Relaxed structures: amorphous SiO2/HfO2 with an oxide layer of 75% Ti and 25% Zr

Each slab has the added oxide between SiO2 below and HfO2 above. Learned potentials melted, quenched and relaxed it. DFT then relaxed only its middle, for up to 12 steps.

A slab (Hf24O112Si24Ti6Zr2), relaxed in r2SCAN:
168
Lattice="10.5 0 0 0 10.5 0 0 0 29" pbc="T T F"
O 4.976 3.59 5.308
O 7.311 4.863 5.36
O 5.118 6.359 5.368
O 6.064 8.851 5.42
O 5.819 0.955 5.509
O 8.28 0.032 5.641
O 8.697 2.614 5.614
O 0.345 1.408 5.687
O 3.318 1.573 5.787
Si 5.746 4.946 5.824
O 3.46 8.271 6.023
Si 6.719 10.214 6.045
Si 4.845 2.131 6.06
O 9.864 5.05 6.118
Si 5.002 7.804 6.098
Si 9.296 1.217 6.19
Si 8.514 4.124 6.172
Si 1.825 1.175 6.364
O 1.703 10.051 6.37
O 1.164 7.209 6.575
Si 2.095 8.552 6.85
Si 0.31 5.913 7.149
O 5.679 4.941 7.457
O 5.481 2.404 7.57
O 1.847 2.175 7.652
O 7.958 3.794 7.668
O 5.318 7.782 7.698
O 6.62 9.999 7.682
O 9.252 0.925 7.82
O 1.253 4.799 7.882
Si 6.4 3.652 8.141
O 9.771 6.56 8.175
O 2.117 8.838 8.449
Si 1.799 3.466 8.631
Si 5.643 9.071 8.631
O 8.858 8.914 8.849
O 4.357 10.012 8.949
Si 8.991 0.033 9.123
Si 9.45 7.523 9.447
O 3.089 3.663 9.642
Si 2.91 9.664 9.563
O 0.718 2.795 9.727
O 6.495 3.759 9.716
O 2.276 0.599 9.831
O 10.298 0.204 10.049
O 7.839 0.822 9.96
O 6.258 8.791 10.076
O 0.321 7.814 10.213
Si 0.929 1.305 10.364
O 8.405 6.879 10.533
O 2.815 8.593 10.786
Si 3.468 3.368 11.249
Si 1.537 7.705 11.243
Si 6.317 3.778 11.298
O 1.839 6.152 11.504
Si 7.757 1.107 11.563
O 3.789 1.833 11.649
O 4.812 4.231 11.597
Si 6.149 9.129 11.674
O 6.675 2.297 11.825
O 1.097 1.383 11.965
O 7.3 4.95 11.978
Si 7.668 6.625 11.958
O 7.335 10.152 12.145
O 9.114 1.662 12.224
O 6.425 7.617 12.24
O 4.802 9.847 12.163
O 2.347 3.845 12.296
O 10.378 4.626 12.652
Si 1.437 5.102 12.691
O 1.068 8.303 12.656
Ti 3.982 0.728 13.138
Si 10.463 1.427 13.103
O 8.553 6.586 13.301
Ti 8.801 4.668 13.552
O 10.259 10.497 13.843
O 2.506 10.473 13.922
O 8.08 3.121 14.116
O 4.332 2.329 14.241
O 1.729 5.724 14.152
Ti 1.147 9.108 14.201
O 0.409 2.444 14.289
O 4.793 10.345 14.777
O 10.111 8.349 15.033
O 7.738 10.01 15.074
O 8.779 5.091 15.375
O 2.321 8.231 15.473
Ti 6.253 0.04 15.824
Ti 4.486 2.969 15.867
O 5.902 4.358 15.926
O 6.839 7.204 15.887
Hf 9.569 10.215 15.868
O 6.394 1.839 15.993
Zr 8.862 7.069 15.98
O 1.118 0.094 16.123
Hf 8.064 3.206 16.111
O 2.682 3.984 16.09
Hf 2.065 6.03 16.071
Zr 1.127 2.407 16.166
Hf 3.206 9.953 16.159
O 3.161 1.548 16.475
Ti 5.649 6.071 16.54
O 9.376 1.577 16.561
O 0.249 6.548 16.775
O 3.889 6.499 16.767
O 10.273 3.728 17.05
O 5.273 9.484 17.07
O 8.962 8.975 17.339
O 4.819 2.675 17.877
O 8.522 6.057 17.933
O 7.835 2.873 18.165
O 3.195 10.17 18.227
O 1.289 2.128 18.356
O 1.953 5.817 18.436
O 5.722 5.96 18.351
Hf 3.198 1.63 18.598
Hf 10.466 6.061 18.733
Hf 9.8 2.583 18.757
O 6.943 0.304 18.953
Hf 5.246 9.541 19.074
Hf 3.775 5.965 19.185
Hf 8.498 9.553 19.234
Hf 6.206 2.641 19.364
O 6.909 8.217 19.422
Hf 7.356 6.177 19.54
O 9.63 0.738 19.65
O 9.958 4.358 19.723
O 9.723 7.682 19.722
O 4.328 7.816 19.749
O 4.714 0.958 19.817
O 4.305 4.19 19.807
O 6.902 4.337 20.022
O 8.386 2.549 21.393
O 3.135 2.553 21.394
O 3.137 6.046 21.389
O 8.385 6.051 21.389
O 3.135 9.562 21.386
O 8.383 9.561 21.385
O 5.661 2.548 21.583
O 0.41 2.551 21.592
O 0.407 6.048 21.586
O 5.659 6.044 21.59
O 5.657 9.547 21.586
O 0.408 9.552 21.582
Hf 4.542 0.798 21.875
Hf 9.792 0.801 21.877
Hf 4.542 4.294 21.88
Hf 9.794 4.298 21.881
Hf 4.548 7.796 21.876
Hf 9.795 7.801 21.873
Hf 1.879 2.549 22.98
Hf 7.125 2.545 22.975
Hf 1.88 6.048 22.971
Hf 7.13 6.045 22.974
Hf 7.13 9.55 22.971
Hf 1.879 9.553 22.97
O 3.168 0.801 23.348
O 8.417 0.797 23.35
O 8.418 4.3 23.349
O 3.172 7.802 23.342
O 8.422 7.802 23.342
O 0.726 0.798 23.404
O 5.975 0.798 23.401
O 0.729 4.302 23.407
O 3.17 4.3 23.352
O 5.978 4.293 23.405
O 0.733 7.801 23.395
O 5.983 7.796 23.401

A slab (Hf24O112Si24Ti6Zr2), relaxed in r2SCAN:
168
Lattice="10.5 0 0 0 10.5 0 0 0 30" pbc="T T F"
O 4.485 0.013 5.25
O 4.401 7.62 5.313
O 4.502 2.638 5.797
Si 3.951 9.093 5.849
O 2.312 8.982 5.89
O 3.802 5.15 5.992
Si 5.057 1.201 6.247
O 6.688 1.162 6.412
O 2.048 3.235 6.624
Si 3.596 3.694 6.641
Si 4.222 6.594 6.593
O 0.42 6.954 7.027
Si 1.615 8.083 7.099
O 10.227 4.294 7.25
O 8.996 0.065 7.299
O 5.656 6.439 7.336
O 4.698 9.013 7.313
O 8.428 6.353 7.525
O 2.917 7.122 7.508
Si 7.608 0.792 7.728
Si 0.862 3.185 7.725
O 4.47 0.941 7.764
Si 9.959 5.845 7.766
O 0.477 1.61 7.908
O 0.916 9.347 7.9
Si 10.395 0.1 8.161
O 4.059 3.789 8.188
Si 6.963 6.134 8.228
O 6.933 4.547 8.519
Si 5.059 10.08 8.461
O 8.03 2.126 8.6
O 6.671 10.283 8.627
O 1.39 3.783 9.151
Si 7.575 3.386 9.446
O 10.154 6.007 9.38
Si 3.045 3.597 9.509
O 6.749 7.004 9.554
O 9.889 10.449 9.69
O 4.452 10.184 9.961
O 3.23 2.092 10.072
O 8.878 3.916 10.211
O 6.581 2.755 10.554
O 3.537 4.643 10.666
Si 9.564 5.285 10.707
O 1.992 10.383 10.745
Si 3.408 0.667 10.788
O 8.283 8.67 10.783
Si 9.704 9.411 10.902
Si 7.37 7.372 10.991
O 0.494 8.376 10.966
O 8.402 6.186 11.451
O 3.364 8.324 11.584
Si 1.864 9.01 11.602
O 0.248 4.853 11.693
O 6.077 7.61 11.968
Si 6.346 2.702 12.131
O 4.782 2.979 12.238
Si 3.962 4.367 12.234
O 9.625 10.223 12.294
O 3.704 0.772 12.383
Si 4.681 8.235 12.597
O 7.507 3.524 12.971
O 2.531 4.288 13.023
Si 1.093 5.055 13.04
O 5.082 5.263 12.981
O 6.649 1.355 13.107
O 1.514 9.28 13.177
O 1.278 6.619 13.276
O 5.186 9.541 13.409
O 4.054 7.34 13.799
Si 7.78 2.257 14.004
Ti 4.472 0.629 14.053
O 9.36 1.882 14.141
Zr 10.256 10.364 14.113
O 0.17 4.388 14.265
O 1.258 1.311 14.407
Hf 2.097 7.868 14.599
Zr 5.725 6.004 14.733
O 4.284 2.403 14.759
O 7.595 5.417 15.029
Ti 0.468 2.639 15.191
O 9.247 7.628 15.162
O 8.547 10.074 15.254
O 3.361 10.27 15.329
O 7.268 2.445 15.493
Hf 9.523 5.72 15.584
O 6.349 7.835 15.636
O 0.939 9.382 15.602
O 4.32 4.925 15.903
O 1.225 6.415 15.862
O 5.758 0.324 15.967
O 2.125 3.264 15.982
Si 3.799 3.325 15.973
O 3.484 7.741 16.1
Ti 8.152 8.638 16.174
Ti 1.882 0.115 16.644
Hf 4.956 9.087 16.6
O 0.253 1.449 16.786
O 10.022 4.043 16.918
Ti 6.589 1.661 16.995
Hf 2.679 6.276 17.24
O 4.568 2.7 17.317
O 8.915 6.223 17.487
O 6.986 3.439 17.751
O 9.163 8.931 17.809
O 7.92 0.803 17.912
O 3.527 10.01 17.901
O 6.365 8.976 18.038
O 2.296 1.674 18.087
Hf 1.129 3.284 18.108
O 2.672 4.508 18.064
O 1.101 9.846 18.12
O 1.353 7.119 18.437
Hf 8.539 4.416 18.482
O 3.946 7.488 18.518
Hf 9.886 0.464 18.591
O 5.606 1.056 18.894
Hf 5.32 3.949 18.934
O 6.426 5.698 18.905
Hf 9.905 7.425 18.949
Ti 3.764 1.132 19.021
O 9.674 2.697 19.193
Hf 2.483 8.712 19.381
Hf 6.858 10.122 19.598
O 9.722 5.492 19.805
Hf 5.25 6.896 20.01
O 1.36 3.614 20.106
O 4.103 5.213 20.111
O 8.756 10.223 20.138
O 0.58 0.769 20.285
O 3.985 2.593 20.299
O 6.525 3.33 20.287
O 0.66 8.469 20.264
O 3.235 0.008 20.434
O 6.354 8.507 20.706
O 8.948 7.619 20.864
O 3.362 7.848 21.073
Hf 0.058 2.469 21.257
Hf 2.808 4.256 21.378
Hf 10.058 9.475 21.712
Hf 5.502 2.493 21.827
Hf 10.169 6.023 21.797
O 6.041 6.235 21.802
O 6.258 0.387 21.888
O 1.713 5.758 22.033
Hf 2.617 0.667 22.268
O 9.807 4.091 22.314
Hf 7.479 7.71 22.349
O 9.765 0.923 22.411
O 1.865 2.595 22.44
O 4.498 4.219 22.542
O 7.287 2.798 22.606
O 1.331 9.722 22.572
O 0.245 7.633 22.82
Hf 2.336 7.791 22.823
O 8.421 9.389 22.967
O 4.333 1.409 23.092
O 8.543 6.132 23.056
Hf 8.055 1.048 23.526
O 3.453 9.523 23.524
Hf 5.373 9.974 23.505
Hf 5.14 5.932 23.565
Hf 8.179 4.175 23.741
O 5.938 8.002 23.676
O 3.386 6.663 24.067
O 6.525 4.933 24.539
O 8.777 2.519 24.645
O 6.613 0.355 24.696

A slab (Hf24O112Si24Ti6Zr2), relaxed in r2SCAN:
168
Lattice="10.5 0 0 0 10.5 0 0 0 29" pbc="T T F"
O 0.985 2.749 5.213
O 1.237 5.369 5.339
O 4.037 5.784 5.41
O 2.121 0.061 5.587
O 10.129 0.573 5.587
O 2.299 7.861 5.564
O 9.185 4.072 5.795
Si 1.067 1.28 5.922
Si 0.334 4.105 5.91
O 6.572 4.59 5.898
Si 2.515 6.272 5.887
O 8.583 8.67 5.892
O 7.373 2.01 5.974
O 6.233 7.219 5.958
Si 5.492 5.781 6.224
Si 7.741 3.559 6.426
O 6.373 9.893 6.431
Si 1.964 9.177 6.462
Si 9.562 9.841 6.5
Si 7.108 8.425 6.591
Si 7.122 0.737 6.99
O 0.416 9.106 7.012
O 8.574 0.166 7.517
O 1.441 1.63 7.491
O 0.587 4.054 7.51
O 2.531 6.176 7.505
O 5.068 5.57 7.785
O 2.905 9.26 7.788
O 7.752 3.458 8.082
O 3.155 3.699 8.055
O 6.284 1.317 8.246
Si 1.657 3.068 8.227
O 7.347 8.009 8.15
Si 3.575 5.255 8.339
Si 7.038 2.448 9.16
Si 2.748 9.242 9.445
Si 8.042 7.691 9.524
O 9.654 7.744 9.483
O 1.325 3.053 9.79
O 3.515 5.491 9.915
O 7.569 6.224 9.977
O 1.199 9.255 9.978
O 8.152 1.84 10.156
O 6.019 3.141 10.166
O 3.443 7.969 10.179
O 3.628 10.331 10.33
O 7.562 8.929 10.466
Si 0.274 8.058 10.603
O 3.732 3.327 10.884
O 1.214 6.796 10.943
Si 2.196 3.121 11.139
Ti 2.973 6.579 11.251
O 8.451 4.162 11.438
Si 7.479 5.455 11.397
Si 5.198 3.635 11.478
Si 8.453 2.517 11.617
O 5.788 0.164 11.742
O 5.917 5.116 11.688
Si 4.374 9.762 11.683
Si 6.727 9.323 11.751
O 2.001 1.726 11.896
O 9.924 1.926 11.895
O 5.399 8.361 11.923
O 10.03 8.302 12.034
O 1.642 4.371 12.091
O 8.001 6.566 12.471
Si 0.663 1.477 12.776
O 7.48 2.157 12.81
O 5.035 3.116 12.975
O 3.51 6.747 13.028
Si 8.854 7.81 13.016
O 7.82 9.168 12.964
O 3.525 9.46 13.031
O 0.808 10.497 13.335
Si 1.073 4.273 13.612
O 0.782 2.697 13.937
O 10.378 5.236 14.049
Ti 4.516 7.923 14.169
Zr 6.241 2.458 14.418
O 3.35 1.201 14.49
O 8.999 0.484 14.583
O 9.139 7.605 14.582
O 2.326 4.464 14.662
O 6.167 8.371 14.742
Zr 2.203 10.126 14.712
Ti 7.48 9.814 14.891
O 6.261 0.521 15.003
O 7.621 3.413 15.439
Hf 2.653 2.556 15.626
Ti 9.99 6.208 15.6
O 4.484 6.507 15.583
O 3.607 8.837 15.621
O 4.66 3.034 15.798
O 1.184 1.139 15.892
O 1.206 6.649 15.915
Ti 9.98 0.324 16.012
Ti 2.92 5.739 15.976
O 0.663 9.252 15.953
O 8.414 9.605 16.494
O 9.524 4.957 16.875
O 3.036 4.428 17.234
O 9.385 1.672 17.296
Hf 8.047 3.394 17.326
Hf 4.629 8.08 17.398
O 3.07 1.834 17.52
O 6.453 7.064 17.511
O 6.464 1.919 17.62
O 6.265 4.432 17.555
O 2.892 6.909 17.587
O 9.748 7.42 17.587
Hf 1.255 8.29 17.65
Hf 4.762 3.085 17.844
Hf 7.898 8.402 18.028
O 5.964 9.506 18.055
O 3.095 9.362 18.2
O 0.669 10.05 18.515
Hf 2.637 0.651 19.028
Hf 9.863 5.798 19.011
Hf 6.522 0.644 19.119
Hf 9.814 0.907 19.149
O 8.21 4.649 19.092
O 1.001 4.702 19.095
Hf 6.326 5.719 19.092
Hf 2.761 5.573 19.161
O 8.275 9.965 19.222
O 4.516 4.487 19.385
O 4.658 7.131 19.405
O 4.6 1.557 19.507
O 1.114 7.23 19.502
O 1.077 1.835 19.615
O 8.09 1.978 19.614
O 8.053 7.127 19.615
O 2.833 0.704 21.221
O 6.342 0.708 21.218
O 9.843 0.707 21.214
O 2.831 5.956 21.222
O 6.34 5.961 21.218
O 9.838 5.96 21.225
O 2.836 3.228 21.42
O 6.338 3.232 21.411
O 9.837 3.235 21.412
O 2.846 8.481 21.417
O 6.345 8.484 21.409
O 9.848 8.482 21.417
Hf 1.085 2.114 21.703
Hf 4.588 2.117 21.706
Hf 8.09 2.116 21.7
Hf 1.095 7.365 21.711
Hf 4.595 7.367 21.704
Hf 8.094 7.367 21.705
Hf 2.837 4.699 22.806
Hf 6.34 4.701 22.8
Hf 9.837 4.7 22.805
Hf 2.846 9.95 22.806
Hf 6.347 9.949 22.801
Hf 9.848 9.953 22.801
O 1.089 0.739 23.175
O 4.591 0.741 23.174
O 8.099 0.741 23.169
O 1.083 3.548 23.232
O 4.591 3.552 23.231
O 8.086 3.55 23.228
O 1.089 5.989 23.183
O 4.587 5.991 23.172
O 8.086 5.993 23.178
O 1.099 8.797 23.238
O 4.601 8.8 23.232
O 8.094 8.8 23.23

A slab (Hf24O112Si24Ti6Zr2), relaxed in r2SCAN:
168
Lattice="10.5 0 0 0 10.5 0 0 0 29" pbc="T T F"
O 5.09 1.649 5.289
O 2.459 2.173 5.304
O 3.092 10.142 5.271
O 7.808 2.2 5.553
O 2.63 7.328 5.578
Si 3.602 1.123 5.774
O 6.095 4.151 5.815
O 10.441 2.784 5.868
O 9.418 0.23 6.032
Si 6.279 2.517 6.005
O 2.141 4.635 5.962
O 0.182 6.115 6.024
Si 3.26 8.761 6.121
Si 1.507 3.139 6.201
Si 9.194 1.832 6.33
O 4.846 8.746 6.345
Si 1.749 6.162 6.354
O 8.343 5.433 6.461
O 9.32 8.074 6.588
Si 6.777 5.261 6.806
O 6.265 6.781 6.761
O 7.219 9.412 6.883
Si 9.443 6.507 6.96
Si 8.832 9.543 6.984
Si 6.088 8.315 7.251
O 3.617 1.126 7.405
O 6.202 2.205 7.604
O 2.619 8.9 7.599
O 1.699 2.822 7.796
O 8.988 1.961 7.955
O 1.749 6.509 7.962
O 6.53 4.688 8.305
Si 3.077 2.262 8.432
O 4.138 3.494 8.532
O 9.324 9.931 8.483
O 9.465 6.393 8.591
Si 5.746 3.326 8.682
Si 2.61 7.685 8.674
O 5.972 8.357 8.884
O 3.969 6.852 8.987
Si 9.427 0.861 9.199
O 0.375 0.411 9.941
O 2.817 1.81 9.93
Si 5.273 7.241 9.926
O 1.984 8.476 9.932
O 6.16 3.126 10.239
Si 9.466 6.828 10.165
O 8.393 1.135 10.406
O 10.008 8.341 10.428
O 5.424 5.681 10.507
Si 0.739 9.392 10.496
O 0.003 5.767 10.915
O 8.047 6.747 10.9
Si 5.606 4.262 11.288
O 5.529 7.984 11.346
Si 3.336 2.026 11.428
O 4.224 0.684 11.668
O 4.194 3.481 11.748
Si 8.129 1.221 12.01
O 1.186 9.604 12.044
O 6.614 0.931 12.481
O 2.18 2.118 12.512
O 8.431 2.73 12.472
O 6.609 4.777 12.471
Si 0.347 5.658 12.474
Hf 6.803 6.973 12.499
O 9.02 0.074 12.748
Si 5.118 0.67 13.001
O 1.495 4.703 12.992
O 0.674 7.144 13.079
Si 1.273 8.654 13.319
O 9.482 5.442 13.423
O 8.245 8.107 13.575
Ti 8.257 4.011 13.771
Zr 2.718 3.42 13.945
O 2.739 8.473 13.893
O 4.471 1.805 14.018
O 5.459 7.235 14.005
Si 8.959 9.534 13.986
O 5.144 9.95 14.067
O 0.054 9.075 14.374
O 4.172 4.528 14.709
Ti 4.312 8.294 14.829
O 9.374 3.07 14.878
O 7.099 4.756 14.956
Hf 10.08 6.847 15.141
O 8.442 10.227 15.336
O 1.672 3.057 15.654
Zr 4.94 0.813 15.857
Ti 5.534 4.37 15.899
O 1.311 6.604 15.899
O 5.822 2.665 16.18
Ti 10.44 3.507 16.244
O 3.35 9.958 16.155
O 9.487 5.288 16.263
O 4.028 7.278 16.327
O 8.958 7.812 16.475
O 6.047 9.903 16.557
Hf 7.928 9.665 17.171
Hf 2.663 6.383 17.405
O 9.853 2.279 17.479
O 3.843 4.556 17.459
O 6.351 5.113 17.536
O 4.158 1.363 17.72
O 1.223 4.538 17.75
Hf 8.09 6.264 17.669
O 1.697 1.081 17.875
O 1.871 8.319 17.927
Ti 2.792 10.027 17.859
O 6.989 7.991 17.952
O 7.297 1.095 18.068
Hf 2.721 2.936 18.147
O 8.725 4.492 18.549
Ti 8.154 2.715 18.583
O 9.619 9.838 18.58
O 9.529 6.732 19.021
O 4.204 9.7 19.02
O 4.141 6.596 19.053
Hf 0.164 1.072 19.228
Hf 5.197 4.822 19.224
Hf 5.552 1.08 19.263
Hf 5.538 8.098 19.339
Hf 0.359 8.246 19.284
Hf 0.067 4.819 19.369
O 4.076 3.061 19.569
O 1.319 2.931 19.72
O 6.593 2.944 19.684
O 1.399 6.376 19.727
O 6.628 6.311 19.831
O 6.581 9.884 19.845
O 1.393 9.974 19.836
O 9.227 2.402 19.896
O 0.239 1.144 21.42
O 5.488 1.139 21.432
O 0.234 4.639 21.421
O 5.484 4.634 21.434
O 0.236 8.141 21.422
O 5.485 8.13 21.434
O 2.768 1.138 21.616
O 8.017 1.137 21.626
O 2.764 4.643 21.618
O 8.011 4.634 21.634
O 2.766 8.141 21.618
O 8.014 8.136 21.629
Hf 1.65 2.89 21.899
Hf 6.9 2.884 21.921
Hf 1.649 6.391 21.902
Hf 6.899 6.385 21.92
Hf 1.651 9.891 21.902
Hf 6.903 9.886 21.916
Hf 4.234 1.137 23.013
Hf 9.492 1.137 23.011
Hf 4.233 4.638 23.015
Hf 9.491 4.635 23.013
Hf 4.233 8.137 23.015
Hf 9.49 8.137 23.012
O 0.287 2.89 23.378
O 3.087 2.889 23.429
O 5.529 2.884 23.393
O 8.344 2.884 23.446
O 0.286 6.388 23.379
O 3.087 6.391 23.434
O 5.53 6.383 23.393
O 8.345 6.388 23.442
O 0.285 9.892 23.377
O 3.086 9.889 23.437
O 5.529 9.886 23.383
O 8.343 9.888 23.442

A slab (Hf24O112Si24Ti6Zr2), relaxed in r2SCAN:
168
Lattice="10.5 0 0 0 10.5 0 0 0 29" pbc="T T F"
O 4.387 8.602 5.213
O 2.157 7.042 5.353
O 7.006 9.18 5.378
O 1.742 9.541 5.431
O 4.971 0.527 5.623
O 9.665 8.575 5.641
Si 2.89 8.423 5.789
Si 5.517 9.542 5.93
O 10.315 5.756 6.033
O 5.868 2.868 6.068
O 2.182 4.626 6.093
O 7.888 6.806 6.137
O 10.125 0.453 6.161
O 8.047 4.34 6.237
Si 8.16 8.385 6.212
Si 1.388 6 6.33
Si 0.329 9.527 6.251
O 3.144 2.26 6.376
Si 4.702 1.822 6.535
O 0.4 2.81 6.551
Si 8.85 5.644 6.702
Si 1.938 3.24 6.856
Si 7.188 3.207 6.959
Si 9.874 1.693 7.133
O 8.286 2.009 7.115
O 3.113 8.473 7.406
O 5.635 9.435 7.543
O 8.072 8.752 7.806
O 0.643 9.047 7.789
O 1.496 6.551 7.862
O 4.987 1.571 8.127
O 8.966 5.626 8.325
Si 1.843 8.073 8.33
O 1.97 3.516 8.441
O 6.578 3.609 8.429
O 10.328 1.296 8.617
Si 6.776 9.222 8.67
Si 5.475 2.704 9.195
O 7.226 0.1 9.367
O 4.231 3.579 9.666
Si 2.678 3.213 9.833
O 6.174 8.284 9.838
Si 9.102 5.233 9.899
O 1.855 8.182 9.921
Si 0.664 1.23 10.031
O 2.252 1.639 10.027
O 8.753 3.66 10.184
O 5.986 2.047 10.574
O 0.021 5.576 10.648
O 7.898 6.031 10.616
O 0.451 10.249 10.575
Si 6.889 0.738 10.802
O 2.175 4.21 10.947
O 0.095 2.237 11.172
Si 1.054 8.902 11.165
Si 9.064 2.645 11.408
Si 5.889 8.575 11.414
O 8.253 1.245 11.453
Si 1.282 5.318 11.674
O 6.107 10.155 11.713
O 4.464 8.012 11.831
O 10.356 8.058 11.867
Si 7.384 6.197 12.121
O 2.308 6.546 12.05
O 7.001 7.775 12.279
O 2.171 9.135 12.319
O 6.214 5.174 12.549
Si 3.091 7.839 12.667
O 8.703 3.34 12.826
O 0.931 4.744 13.142
O 8.646 6.123 13.147
O 3.765 3.395 13.285
Ti 9.529 7.965 13.511
Zr 5.486 3.976 13.952
O 9.655 9.524 14.152
Si 8.622 2.705 14.328
O 3.353 7.716 14.251
Hf 2.362 4.232 14.431
O 9.519 1.44 14.517
O 6.994 2.535 14.671
O 10.363 7.079 14.928
O 7.712 7.791 15.033
Zr 8.465 5.773 15.176
O 1.699 2.644 15.338
O 9.25 3.847 15.34
O 4.132 4.86 15.283
O 6.621 5.128 15.39
O 5.159 9.53 15.436
O 1.355 0.034 15.922
Hf 9.901 0.026 15.886
Ti 3.784 8.345 15.975
O 7.647 -0.001 16.118
O 4.491 1.767 16.134
Ti 6.728 8.878 16.068
O 1.098 5.057 16.162
Hf 6.357 1.635 16.634
Ti 0.446 3.389 16.555
O 5.075 7.273 16.626
Ti 0.533 6.966 16.734
O 2.156 7.516 16.683
Hf 2.736 1.088 16.838
Hf 5.252 5.282 16.989
O 9.05 6.184 16.997
O 9.84 1.722 17.145
O 10.12 8.738 17.401
O 6.507 3.452 17.548
O 3.421 9.655 17.453
O 1.76 2.616 17.785
O 7.121 8.554 17.937
O 3.774 4.608 18.085
O 10.191 3.969 18.264
O 6.352 0.821 18.431
O 6.533 5.833 18.576
Hf 8.237 6.946 18.592
O 3.58 1.279 18.922
O 0.23 6.595 18.86
O 1.133 0.371 19.099
Hf 10.274 1.909 19.087
Hf 3.277 3.221 19.329
O 9.032 0.264 19.372
Hf 0.008 9.233 19.353
Hf 7.004 4.021 19.489
Hf 3.359 9.829 19.475
Hf 7.059 9.892 19.494
Ti 10.412 5.025 19.708
O 8.621 5.452 19.905
O 5.16 9.038 19.949
O 8.625 2.899 20.025
O 8.653 8.355 20.026
O 1.821 8.563 20.019
O 5.222 3.281 20.073
O 1.382 3.384 20.099
O 3.404 4.508 21.676
O 6.906 4.505 21.675
O 10.404 4.507 21.675
O 3.411 9.753 21.671
O 6.905 9.757 21.674
O 10.412 9.758 21.671
O 3.407 1.98 21.862
O 6.903 1.979 21.866
O 10.405 1.982 21.869
O 3.405 7.228 21.872
O 6.909 7.226 21.863
O 10.401 7.231 21.869
Hf 1.656 3.097 22.155
Hf 5.154 3.099 22.157
Hf 8.653 3.097 22.157
Hf 1.654 8.344 22.154
Hf 5.158 8.345 22.156
Hf 8.655 8.347 22.154
Hf 3.408 0.509 23.253
Hf 6.904 0.511 23.257
Hf 10.406 0.509 23.255
Hf 3.402 5.759 23.262
Hf 6.905 5.761 23.259
Hf 10.4 5.759 23.26
O 1.652 4.463 23.631
O 5.152 4.467 23.632
O 8.653 4.467 23.63
O 1.659 9.713 23.626
O 5.159 9.716 23.628
O 8.659 9.72 23.622
O 1.659 1.655 23.678
O 5.153 1.66 23.685
O 8.653 1.66 23.684
O 1.649 6.905 23.684
O 5.158 6.908 23.683
O 8.651 6.911 23.69
